Relaxed structures from a DFT study of interstitial H near the interface of amorphous HfO2 on amorphous InGaZn4O7

They can include metastable forms and reference structures, such as a clean host or a free molecule. Learned potentials proposed many of the starting structures, and made any amorphous part.

A periodic cell (Ga11HHf40In11O157Zn44, charge -1), relaxed in HSE06:
264
Lattice="11 0 0 0 11 0 0 0 26.5684" pbc="T T T"
O 4.36 8.617 0.149
O 10.933 7.117 0.552
O 2.919 6.492 0.659
In 1.453 2.516 0.822
O 6.749 8.959 0.916
O 9.695 9.499 0.877
Zn 0.148 10.784 1.039
Zn 7.322 7.095 1.104
O 6.145 5.542 1.324
Zn 5.898 1.771 1.395
O 1.281 4.472 1.452
Zn 2.831 8.37 1.453
O 5.132 10.967 1.518
O 1.825 9.956 1.554
In 7.963 10.497 1.57
O 10.857 1.586 2.009
Zn 4.402 6.045 1.966
Zn 3.297 0.068 2.164
Zn 10.152 7.926 2.177
O 7.815 1.415 2.299
O 2.614 1.878 2.448
Zn 5.508 9.144 2.495
O 5.41 3.196 2.585
O 8.882 4.113 2.683
Zn 6.902 4.361 2.698
Ga 9.295 2.353 2.758
O 8.418 7.234 2.779
O 4.209 7.807 2.892
Zn 1.473 5.168 3.193
O 3.454 5.407 3.6
O 7.026 9.945 3.57
Zn 0.982 1.845 3.698
In 3.736 3.204 3.712
O 0.108 6.493 3.66
O 10.244 9.161 3.917
O 3.961 10.596 4.02
In 9.033 5.696 4.116
Zn 5.763 0.21 4.403
O 1.725 3.522 4.418
Zn 8.196 8.667 4.419
O 9.956 1.876 4.494
O 7.081 4.877 4.62
Ga 3.597 7.03 4.615
O 2.172 8.351 4.589
Zn 10.13 10.939 4.715
Ga 0.39 7.943 4.768
O 5.009 2.076 5.034
O 1.257 0.302 5.082
Ga 2.717 10.029 5.169
Zn 6.361 3.362 5.492
O 8.271 7.189 5.66
O 5.031 7.378 5.714
O 10.031 4.954 5.85
Zn 1.036 4.682 5.885
Zn 9.558 3.055 6.091
Zn 6.514 6.146 6.08
O 8.877 10.417 6.095
O 2.372 6.088 6.214
O 5.984 10.84 6.395
Ga 1.18 1.347 6.634
O 0.073 7.934 6.572
O 7.76 2.417 6.728
Zn 4.665 1.32 6.767
Zn 5.3 8.955 6.828
Ga 7.663 0.505 6.931
O 0.465 2.995 6.906
O 5.345 4.502 6.885
O 3.269 9.498 6.884
In 9.449 6.57 7.311
Zn 10.168 9.574 7.345
O 2.845 1.119 7.379
Zn 3.706 5.334 7.457
Zn 1.996 7.681 7.538
O 0.088 0.31 7.69
O 7.612 5.544 7.973
In 6.556 3.686 8.433
O 6.264 8.341 8.421
O 5.223 2.036 8.507
Ga 2.667 10.466 8.477
O 7.68 0.262 8.737
Zn 0.634 3.9 8.699
O 10.673 5.584 8.707
O 9.353 8.402 8.718
O 3.48 6.894 8.766
O 1.443 9.114 8.83
O 2.594 4.167 8.895
Zn 3.308 2.38 9.213
Ga 0.249 0.94 9.423
Zn 5.738 0.528 9.589
In 6.741 6.5 9.602
O 4.184 10.249 9.618
Zn 4.56 8.309 9.688
O 2.05 0.806 9.802
O 10.68 2.607 9.788
In 7.678 9.357 9.821
O 5.352 4.942 10.037
In 10.889 8.957 10.24
Zn 8.25 1.371 10.401
O 7.352 3.147 10.39
In 3.298 5.554 10.413
Ga 10.289 5.946 10.442
O 10.112 10.9 10.355
O 8.448 6.125 10.846
O 6.222 8.037 10.927
O 4.04 2.15 11.05
O 0.523 7.165 11.013
O 6.9 0.017 11.079
Zn 5.552 3.38 11.369
In 3.354 0.031 11.533
O 8.971 8.893 11.468
Zn 8.444 4.289 11.607
O 3.745 7.315 11.581
Zn 10.76 2.646 11.75
O 10.467 4.583 11.682
O 1.591 9.909 11.914
O 2.425 4.713 12.129
Zn 2.028 8.044 12.093
O 9.072 1.616 12.236
Zn 9.47 10.648 12.231
Zn 2.72 2.696 12.443
Zn 8.291 7.41 12.506
Ga 5.181 7.997 12.599
O 4.753 9.799 12.598
Zn 6.413 10.808 12.941
O 0.992 1.921 12.981
Zn 0.627 5.432 13.049
O 5.162 4.014 13.194
O 3.728 0.972 13.439
O 6.553 7.007 13.404
O 8.199 4.103 13.524
Zn 1.077 10.872 13.647
O 1.461 7.123 13.686
O 6.527 1.631 13.768
Ga 8.254 2.272 13.803
Zn 3.494 4.964 13.782
O 9.546 6.691 13.851
O 10.217 9.952 13.855
Zn 6.523 5.082 13.981
Zn 10.784 8.112 14.276
O 7.184 9.588 14.287
O 2.934 3.165 14.451
O 10.968 4.32 14.609
O 4.55 8.126 14.613
Zn 4.093 10.277 14.564
Hf 4.798 2.234 14.697
O 2.25 9.66 14.814
O 9.267 1.44 15.067
Hf 1.065 2.664 15.089
Hf 9.324 5.298 15.33
O 1.11 0.749 15.441
Hf 2.594 7.705 15.365
Hf 8.773 10.312 15.372
O 3.113 5.755 15.483
Hf 6.539 7.833 15.514
O 7.29 5.89 15.619
O 4.807 0.669 15.996
O 5.141 3.775 16.05
O 0.658 7.889 16.092
O 8.49 8.339 16.127
O 8.277 3.778 16.2
O 7.633 0.443 16.634
H 10.835 2.407 16.604
O 10.311 9.991 16.595
O 1.941 3.353 16.837
Hf 1.365 10.254 16.82
O 5.376 6.549 17.003
O 5.886 9.093 16.982
Hf 8.887 2.092 17.14
O 9.83 6.028 17.131
O 2.944 8.745 17.123
Hf 3.443 4.682 17.183
Hf 6.653 4.677 17.376
Hf 10.143 8.03 17.454
Hf 5.879 0.062 17.666
O 1.887 0.715 18.013
Hf 4.489 7.922 18.163
O 7.329 2.824 18.303
O 10.094 0.999 18.367
Hf 0.861 2.354 18.428
O 10.177 3.567 18.356
O 3.008 6.26 18.399
O 4.936 4.253 18.527
O 0.462 9.299 18.576
O 7.655 5.834 18.747
O 8.812 8.648 18.949
O 4.7 9.89 18.931
O 7.383 0.193 19.111
O 5.076 1.506 19.198
O 2.3 3.827 19.241
Hf 9.528 5.186 19.269
O 0.247 6.799 19.343
Hf 9.269 10.627 19.596
O 5.613 7.451 19.845
Hf 4.156 3.232 20.099
Hf 1.81 5.673 20.135
Hf 7.167 2.012 20.287
Hf 7.638 7.723 20.312
Hf 1.047 8.79 20.375
O 0.601 2.013 20.491
O 8.542 3.711 20.52
Hf 4.338 10.971 20.536
O 2.367 10.327 20.556
O 2.68 7.567 20.719
O 10.893 4.703 20.824
O 8.925 1.163 20.851
O 8.923 6.442 21.001
O 10.824 10.331 21.029
O 5.852 3.392 21.137
O 3.312 1.663 21.165
O 3.557 5.001 21.22
O 8.305 9.527 21.312
O 6.106 0.537 21.45
Hf 9.99 2.764 21.543
Hf 4.671 7.369 21.681
Hf 1.543 0.746 21.8
O 4.678 9.44 21.876
O 10.928 7.964 22.068
O 6.673 7.999 22.179
O 1.384 5.913 22.355
Hf 10.181 5.889 22.511
O 7.796 2.489 22.744
O 5.745 5.884 22.657
Hf 6.543 10.061 22.726
Hf 9.864 9.841 22.848
O 10.815 1.155 22.933
O 1.714 3.24 22.946
Hf 6.537 4.051 22.98
O 1.565 9.721 22.98
O 10.271 3.913 23.226
Hf 2.934 4.662 23.161
O 3.56 7.275 23.376
Hf 1.531 7.706 23.432
O 8.255 5.468 23.48
O 4.609 3.479 23.643
O 8.257 10.846 23.591
O 2.352 0.981 23.752
O 8.835 8.23 23.779
Hf 7.081 7.074 24.095
O 5.701 0.575 24.244
Hf 0.503 2.469 24.47
O 10.965 6.721 24.493
O 6.021 8.882 24.516
Hf 7.743 1.497 24.653
O 10.749 9.675 24.746
Hf 4.034 1.871 24.843
Zn 9.107 4.118 24.922
O 2.461 5.665 24.88
O 7.154 3.567 25.003
Hf 1.808 10.435 24.959
O 9.524 2.079 25.133
O 5.574 6.125 25.269
O 2.135 8.424 25.251
Hf 3.886 7.169 25.476
O 2.365 2.9 25.561
Hf 9.835 8.092 25.642
O 3.628 0.015 25.748
O 10.966 4.103 25.744
O 8.171 7.009 25.914
O 0.807 0.873 26.041
Hf 5.525 10.178 26.068
O 7.231 0.396 26.338
Zn 5.867 4.395 26.265
O 5.055 2.598 26.377
Hf 1.069 5.645 26.391

A periodic cell (Ga22HHf80In22O314Zn88, charge +1), relaxed in HSE06:
527
Lattice="11 11 0 -11 11 0 0 0 26.5684" pbc="T T T"
O -6.588 8.615 0.076
O 4.395 8.617 0.116
O -0.051 7.116 0.541
O -0.048 18.114 0.55
O 2.953 6.482 0.639
O 2.959 17.478 0.628
In 1.474 2.52 0.847
In 1.482 13.521 0.848
O -4.208 8.975 0.88
O 6.776 8.969 0.907
O -1.274 9.499 0.877
O -1.285 20.497 0.889
Zn 0.15 21.799 1.044
Zn -3.657 7.105 1.092
Zn 0.167 10.794 1.05
Zn -3.658 18.101 1.107
O -4.828 5.548 1.307
O -4.834 16.544 1.308
Zn -8.133 8.388 1.353
Zn 2.864 8.379 1.412
O -9.121 9.987 1.419
Zn -5.1 12.797 1.411
Zn 5.893 12.8 1.428
O 1.295 4.481 1.463
O 1.87 9.975 1.487
In -3.004 10.518 1.543
O -5.835 10.982 1.479
O 5.162 10.982 1.511
O 1.307 15.485 1.463
In 7.983 10.511 1.567
Zn 4.413 17.012 1.936
O -0.135 1.588 2.018
Zn 4.417 6.026 1.956
O -0.126 12.593 2.014
Zn -7.673 11.077 2.145
Zn -0.828 7.918 2.179
Zn 3.323 11.075 2.172
Zn -0.824 18.918 2.189
O -3.176 12.438 2.257
O 7.811 12.434 2.287
Zn -5.445 9.186 2.453
Zn 5.542 9.159 2.488
O -8.377 12.873 2.473
O 2.627 12.879 2.479
O -5.607 14.225 2.586
O 5.381 14.249 2.581
O -2.113 4.117 2.696
Zn -4.091 4.374 2.704
O -2.11 15.122 2.684
Zn -4.09 15.366 2.697
Ga -1.701 2.357 2.765
O -2.571 7.236 2.775
O -6.746 7.84 2.794
Ga -1.695 13.363 2.752
O -2.567 18.239 2.785
O 4.236 7.82 2.852
Zn 1.474 5.179 3.211
Zn 1.481 16.185 3.216
O 3.456 5.437 3.614
O -3.941 9.965 3.554
O 7.053 9.954 3.571
O 3.46 16.469 3.622
Zn 0.984 1.855 3.72
O 0.111 6.505 3.664
Zn 0.986 12.856 3.723
In -7.266 14.218 3.734
In 3.734 14.228 3.744
O 0.116 17.503 3.671
O -0.742 9.166 3.923
O -0.718 20.163 3.93
O -7.011 10.568 3.991
O 3.984 10.581 4.022
In -1.961 5.698 4.127
In -1.963 16.695 4.125
O 1.728 3.539 4.434
Zn -2.797 8.648 4.387
Zn 8.216 8.655 4.41
Zn -5.218 11.222 4.395
Zn 5.783 11.223 4.398
O 1.731 14.543 4.438
O -1.039 1.874 4.5
O -1.044 12.877 4.49
Ga 3.708 18.145 4.487
O -3.92 4.885 4.626
Ga 3.644 7.083 4.56
O 2.19 8.348 4.601
O -3.92 15.873 4.619
O 2.215 19.342 4.622
Zn -0.871 10.939 4.718
Zn 10.142 10.936 4.726
Ga 0.399 7.947 4.781
Ga 0.42 18.938 4.79
O -5.997 13.076 5.043
O 5.015 13.086 5.041
O -9.711 11.314 5.102
O 1.274 11.307 5.102
Ga -8.251 10.046 5.177
Ga 2.734 10.033 5.18
Zn -4.651 14.368 5.498
Zn 6.36 14.377 5.506
O -2.725 7.194 5.667
O -5.936 7.421 5.674
O 5.046 7.403 5.695
O -2.737 18.185 5.671
Zn 1.036 4.678 5.923
O -0.966 4.956 5.863
Zn 1.01 15.653 5.938
O -0.986 15.942 5.863
Zn -1.438 3.057 6.097
Zn -4.483 6.154 6.086
O 8.903 10.436 6.123
O -2.084 10.452 6.138
Zn -1.449 14.045 6.093
Zn -4.489 17.148 6.07
O 2.347 6.071 6.318
O -4.973 10.865 6.381
O 6.012 10.859 6.388
O 2.267 17.021 6.433
O 0.07 7.933 6.581
O 0.048 18.927 6.58
Ga 1.191 1.347 6.661
Ga 1.187 12.33 6.665
O 7.765 13.43 6.746
Zn -5.641 9.002 6.769
Zn 5.36 8.991 6.762
Zn -6.332 12.299 6.777
Zn 4.67 12.315 6.773
O -3.24 13.43 6.754
O 0.449 2.983 6.93
O 3.3 9.514 6.892
O -7.642 9.594 6.881
O 0.436 13.96 6.941
O -5.634 15.53 6.901
O 5.358 15.531 6.908
Ga -3.314 11.521 6.963
Ga 7.683 11.52 6.951
In -1.542 6.564 7.321
In -1.55 17.555 7.321
Zn -0.827 9.562 7.365
O 2.855 12.133 7.419
O -8.149 12.172 7.436
Zn -0.831 20.562 7.364
Zn 3.702 5.295 7.494
Zn 3.687 16.271 7.512
Zn 1.976 7.633 7.571
O 0.148 0.265 7.726
O 0.161 11.251 7.747
Zn 1.89 18.54 7.653
O -3.367 5.535 8.001
O -3.358 16.522 8.013
O -4.662 8.348 8.373
O 6.347 8.347 8.368
In -4.407 14.663 8.424
In 6.583 14.669 8.434
Ga -8.33 10.449 8.47
Ga 2.664 10.451 8.48
O -5.746 13.031 8.506
O 5.249 13.03 8.507
Zn 0.641 3.889 8.724
O -0.322 5.578 8.739
Zn 0.642 14.883 8.73
O -0.313 16.579 8.738
O -1.611 8.393 8.761
O -3.301 11.261 8.773
O 7.704 11.264 8.758
O -1.605 19.389 8.759
O 1.487 20.054 8.847
O 2.608 4.147 8.914
O 3.509 6.89 8.871
O 1.493 9.056 8.873
O 2.605 15.124 8.947
O 3.503 17.879 8.905
Zn 3.332 13.341 9.227
Zn -7.68 13.352 9.202
Ga 0.258 0.91 9.454
Zn -6.373 8.353 9.482
Zn 4.639 8.357 9.472
Ga 0.266 11.915 9.466
In -4.263 6.464 9.62
O -6.798 10.252 9.611
O 4.204 10.252 9.603
Zn -5.258 11.546 9.628
Zn 5.754 11.536 9.611
In -4.256 17.463 9.619
O -0.297 2.58 9.817
In -3.304 9.347 9.812
In 7.71 9.344 9.806
O -8.947 11.746 9.846
O -0.316 13.578 9.826
O 2.063 11.764 9.852
O -5.641 15.902 10.047
O 5.367 15.895 10.052
In -0.067 8.93 10.28
In -0.058 19.936 10.289
O -0.862 10.868 10.411
O 10.128 10.864 10.397
Zn -2.732 12.362 10.446
Zn 8.261 12.354 10.439
O -3.63 14.122 10.416
O 7.376 14.122 10.407
In 3.311 5.51 10.454
Ga -0.729 5.922 10.469
In 3.319 16.491 10.479
Ga -0.726 16.922 10.468
O -2.573 6.121 10.888
O -4.936 7.991 10.874
O 6.063 7.985 10.867
O -2.57 17.118 10.891
O -6.931 13.092 11.039
O 0.499 7.132 11.1
O -4.096 11.011 11.118
O 6.911 10.979 11.096
O 4.091 13.082 11.059
O 0.513 18.127 11.08
Zn -5.442 14.358 11.348
Zn 5.583 14.344 11.376
O -2.081 8.876 11.498
In -7.668 10.977 11.533
In 3.355 10.979 11.538
O -2.07 19.861 11.494
Zn -2.577 4.269 11.64
Zn -2.577 15.269 11.64
O -0.579 4.549 11.71
O -0.58 15.554 11.718
Zn -0.24 2.619 11.773
Zn -0.23 13.628 11.78
O -9.394 9.799 11.943
O 1.623 9.808 11.953
O 2.305 4.608 12.075
O 3.717 6.9 12.09
O 2.298 15.598 12.095
O 3.714 17.901 12.103
Zn 2.06 7.954 12.174
Zn -1.572 10.615 12.244
Zn 9.416 10.611 12.245
Zn 2.051 18.946 12.176
O -1.919 12.588 12.337
O 9.08 12.594 12.302
Zn -8.268 13.676 12.383
Zn 2.756 13.67 12.407
Zn -2.7 7.383 12.548
Ga -5.834 7.947 12.584
Ga 5.174 7.945 12.574
O -6.284 9.737 12.596
O 4.724 9.733 12.601
Zn -2.694 18.383 12.557
Zn 6.383 10.783 12.948
O 1.022 1.826 12.972
Zn -4.623 10.774 12.952
O 1.024 12.832 12.977
Zn 0.553 5.445 13.07
Zn 0.545 16.448 13.085
O -5.844 14.966 13.189
O 5.147 15.015 13.179
O -4.453 7.046 13.442
O 6.542 7.021 13.432
O -7.245 11.948 13.451
O 3.72 11.937 13.469
O -2.826 4.102 13.564
Zn 3.47 5.123 13.623
O -2.824 15.092 13.565
Zn 3.482 16.116 13.631
Zn -9.963 10.852 13.691
Zn 1.103 10.859 13.685
O 1.416 7.106 13.79
O 6.544 12.616 13.789
O 1.386 18.115 13.788
O -1.445 6.65 13.875
O -0.77 9.939 13.882
Ga -2.685 13.285 13.909
Ga 8.271 13.273 13.871
O -1.448 17.648 13.896
O -0.802 20.966 13.885
Zn -4.514 5.097 13.983
O -4.407 12.559 14.005
Zn -4.514 16.081 13.983
Zn -0.228 8.075 14.339
O -3.808 9.613 14.307
O 7.173 9.589 14.295
Zn -0.259 19.116 14.35
O 2.922 3.211 14.388
O 2.955 14.2 14.412
O -0.083 4.266 14.631
Zn -6.943 10.265 14.601
Zn 4.089 10.263 14.619
O -0.09 15.24 14.639
O -6.477 8.22 14.746
O 4.521 8.205 14.742
Hf 4.81 13.24 14.683
Hf -6.244 13.274 14.687
O -8.822 9.721 14.892
O 2.2 9.723 14.911
Hf 1.106 2.682 14.983
Hf 1.138 13.683 14.984
O 9.316 12.538 15.192
Hf -1.732 5.253 15.345
Hf -2.161 10.274 15.341
O -1.697 12.488 15.253
Hf 2.596 7.716 15.44
Hf 8.747 10.327 15.386
Hf -1.724 16.253 15.364
O 3.104 16.761 15.449
Hf 2.577 18.717 15.427
O 3.108 5.755 15.452
Hf -4.489 7.86 15.548
Hf 6.514 7.851 15.536
H -4.057 11.878 15.506
O -3.736 5.904 15.621
O -10.023 11.848 15.595
O 0.979 11.844 15.592
O -3.734 16.888 15.62
O -6.28 11.71 16.046
O 4.773 11.698 16.025
O 5.098 14.773 16.047
O -2.499 8.344 16.102
O -5.924 14.777 16.056
O -2.522 19.343 16.117
O -2.816 3.761 16.234
O 0.65 7.971 16.165
O -2.81 14.741 16.236
O 0.649 18.943 16.171
O -3.653 11.55 16.351
O 7.537 11.471 16.545
O -0.749 20.993 16.631
O -0.762 10.005 16.678
O 1.816 3.304 16.799
O 1.81 14.319 16.808
Hf -9.692 10.275 16.871
Hf 1.323 10.282 16.878
O -5.612 6.583 17.019
O 5.392 6.584 17.025
O -5.119 9.119 17.036
O 5.88 9.112 17.015
Hf 3.363 4.629 17.139
O -1.177 6.017 17.122
Hf 3.379 15.627 17.123
O -1.178 17.02 17.141
O -8.095 8.776 17.191
O 2.905 8.777 17.206
Hf 8.725 13.072 17.237
Hf -2.257 13.095 17.307
Hf -4.405 4.719 17.378
Hf -4.414 15.737 17.384
Hf -0.869 8.004 17.501
Hf -0.899 19.036 17.477
Hf -5.25 11.076 17.701
Hf 5.851 11.081 17.67
O -0.759 3.505 18.059
O -9.055 11.698 18.08
O 1.966 11.709 18.077
O -0.789 14.493 18.07
Hf -6.541 7.909 18.196
Hf 4.485 7.941 18.195
O -0.845 1.03 18.294
O 2.97 6.236 18.316
O -0.795 12.03 18.283
O 7.246 13.88 18.341
O 2.977 17.23 18.311
O -3.764 13.925 18.352
Hf 0.899 2.298 18.511
Hf 0.919 13.304 18.511
O -6.128 15.269 18.507
O 4.882 15.277 18.498
O -3.316 5.829 18.741
O 0.343 9.395 18.663
O -3.322 16.831 18.746
O 0.33 20.392 18.653
O -3.415 11.391 18.773
O -2.253 8.676 18.897
O -2.25 19.672 18.922
O -6.31 9.882 18.981
O 4.74 9.89 18.973
O 7.503 11.309 19.004
O 2.311 3.808 19.191
Hf -1.449 5.091 19.188
O -5.91 12.479 19.211
O 5.094 12.495 19.211
O 2.322 14.808 19.198
Hf -1.455 16.118 19.199
O 0.281 6.854 19.292
O 0.293 17.854 19.331
Hf -1.61 10.597 19.541
Hf 9.359 10.609 19.576
O -5.37 7.433 19.831
O 5.635 7.435 19.84
Hf 1.835 5.683 20.073
Hf -6.836 14.239 20.096
Hf 4.189 14.235 20.085
Hf 1.845 16.676 20.081
Hf -3.335 7.677 20.272
Hf 7.661 7.697 20.301
Hf -3.804 13.01 20.3
Hf 7.206 12.991 20.327
O -2.349 3.635 20.385
Hf 1.085 8.787 20.393
O -2.362 14.649 20.387
Hf 1.064 19.765 20.38
O 0.634 1.997 20.517
O 0.627 13.005 20.512
O 2.752 7.568 20.622
O -8.611 10.304 20.59
O 2.4 10.322 20.579
Hf -6.659 10.966 20.583
Hf 4.36 10.982 20.56
O 2.757 18.567 20.61
O -0.051 4.677 20.719
O -0.06 15.669 20.724
O -2.031 12.129 20.782
O 8.985 12.125 20.847
O -2.01 6.402 20.918
O -2.015 17.406 20.927
O -0.125 10.354 21.043
O -5.116 14.406 21.102
O 5.894 14.422 21.104
O -0.126 21.337 21.06
O 3.546 4.973 21.182
O -2.644 9.521 21.248
O -7.667 12.662 21.189
O 3.331 12.675 21.175
O 3.557 15.983 21.189
O 8.351 9.517 21.288
O -4.798 11.477 21.352
O 6.16 11.518 21.429
Hf -0.984 2.734 21.569
Hf -0.999 13.732 21.563
Hf -6.306 7.388 21.672
Hf 4.694 7.398 21.676
Hf 1.581 11.734 21.84
O -6.28 9.448 21.904
O 4.71 9.452 21.897
Hf -9.431 11.712 21.85
O -4.276 7.978 22.135
O -0.043 7.984 22.051
O -0.047 18.982 22.067
O 6.709 7.99 22.164
O 1.397 5.941 22.305
O 1.398 16.939 22.306
Hf -0.783 5.893 22.456
Hf -0.781 16.89 22.461
O -5.262 5.891 22.637
O 5.74 5.886 22.626
O -3.158 13.527 22.636
Hf -4.371 10.025 22.682
Hf 6.593 10.043 22.722
O 7.837 13.532 22.661
Hf -1.092 9.86 22.846
O -0.166 1.16 22.942
O -0.166 12.158 22.933
Hf -1.115 20.861 22.857
O 1.729 3.255 22.967
O -9.386 9.724 23.024
O 1.596 9.725 22.999
O 1.723 14.241 22.957
Hf -4.461 15.075 22.959
Hf 6.537 15.073 22.967
Hf 2.943 4.682 23.138
Hf 2.939 15.667 23.133
O -0.704 3.947 23.187
O -0.708 14.941 23.186
O -2.727 5.491 23.419
O 3.559 7.277 23.354
O -2.729 16.493 23.426
O 3.558 18.289 23.352
Hf 1.531 7.705 23.459
O -2.701 10.889 23.528
Hf 1.528 18.707 23.467
O 8.283 10.887 23.557
O -6.384 14.493 23.619
O 4.614 14.487 23.626
O -2.158 8.275 23.771
O -8.653 11.994 23.788
O 2.366 11.987 23.776
O -2.166 19.273 23.791
Hf -3.881 7.08 24.085
Hf -3.888 18.081 24.098
O -5.262 11.607 24.194
O 5.729 11.595 24.229
Hf 0.539 2.467 24.492
O -0.044 6.729 24.467
O -4.914 8.9 24.468
O 6.055 8.892 24.498
Hf 0.53 13.468 24.492
O -0.048 17.721 24.475
Hf -3.247 12.504 24.623
Hf 7.753 12.508 24.647
O -0.222 9.677 24.743
O 2.449 5.688 24.85
Hf -6.941 12.89 24.839
O 2.449 16.678 24.842
O -0.226 20.674 24.752
Zn -1.86 4.139 24.883
Hf 4.061 12.886 24.851
O -3.822 14.575 24.94
Zn -1.864 15.14 24.884
Hf -9.159 10.431 25.015
Hf 1.84 10.437 24.995
O 7.182 14.58 24.956
O -1.461 2.105 25.098
O -1.464 13.105 25.089
O -5.395 6.119 25.239
O 5.595 6.119 25.241
O 2.152 8.42 25.267
O 2.141 19.405 25.283
Hf -7.088 7.15 25.444
Hf 3.907 7.164 25.46
O 2.401 2.909 25.593
Hf -1.149 8.101 25.639
O 2.395 13.907 25.587
Hf -1.151 19.098 25.649
O -0.012 4.111 25.728
O -7.32 11.027 25.726
O 3.665 11.028 25.749
O -0.014 15.109 25.73
O -2.805 6.998 25.895
O -2.81 17.997 25.908
O 0.816 0.894 26.046
Hf -5.426 10.187 26.023
O 0.819 11.887 26.043
Hf 5.56 10.186 26.059
Zn -5.092 15.403 26.247
O -3.704 11.38 26.277
O 7.288 11.382 26.304
Zn 5.916 15.402 26.253
Hf 1.09 5.642 26.398
O -5.883 13.602 26.356
O 5.116 13.603 26.367
Hf 1.089 16.643 26.394
